Relaxed crystal structures

LiMg6Rh (I4/mmm), relaxed in r2SCAN:
{"group": "I4/mmm", "cell": {"a": 4.615, "c": 14.265}, "sites": [["Li", "2a", 0, 0, 0], ["Mg", "4e", 0, 0, 0.259], ["Mg", "8g", 0, 0.5, 0.1044], ["Rh", "2b", 0, 0, 0.5]]}

ErMg5Rh6 (Cmmm), relaxed in r2SCAN:
{"group": "Cmmm", "cell": {"a": 4.439, "b": 13.293, "c": 6.279}, "sites": [["Er", "2a", 0, 0, 0], ["Mg", "2d", 0, 0, 0.5], ["Mg", "4i", 0, 0.33, 0], ["Mg", "4j", 0, 0.3337, 0.5], ["Rh", "4l", 0, 0.5, 0.2593], ["Rh", "8n", 0, 0.1694, 0.2558]]}

Mg6Rh5 (Immm), relaxed in r2SCAN:
{"group": "Immm", "cell": {"a": 4.358, "b": 6.192, "c": 13.025}, "sites": [["Mg", "4g", 0, 0.2548, 0], ["Mg", "8l", 0, 0.2471, 0.3358], ["Rh", "2b", 0, 0.5, 0.5], ["Rh", "4i", 0, 0, 0.1643], ["Rh", "4j", 0.5, 0, 0.3294]]}

Mg6Rh5 (I4/mmm), relaxed in r2SCAN:
{"group": "I4/mmm", "cell": {"a": 3.114, "c": 34.714}, "sites": [["Mg", "4e", 0, 0, 0.456], ["Mg", "4e", 0, 0, 0.368], ["Mg", "4e", 0, 0, 0.2816], ["Rh", "2a", 0, 0, 0], ["Rh", "4e", 0, 0, 0.0878], ["Rh", "4e", 0, 0, 0.1774]]}

Mg2Rh3Al (P-3m1), relaxed in r2SCAN:
{"group": "P-3m1", "cell": {"a": 4.298, "c": 5.273}, "sites": [["Al", "1a", 0, 0, 0], ["Rh", "1b", 0, 0, 0.5], ["Mg", "2d", "1/3", "2/3", 0.3377], ["Rh", "2d", "1/3", "2/3", 0.8433]]}

Mg3Rh3Sn (R3m), relaxed in r2SCAN:
{"group": "R3m", "cell": {"a": 4.457, "c": 21.002}, "sites": [["Sn", "3a", 0, 0, 0], ["Rh", "3a", 0, 0, 0.126], ["Mg", "3a", 0, 0, 0.2517], ["Rh", "3a", 0, 0, 0.3804], ["Mg", "3a", 0, 0, 0.5083], ["Rh", "3a", 0, 0, 0.6372], ["Mg", "3a", 0, 0, 0.7651]]}
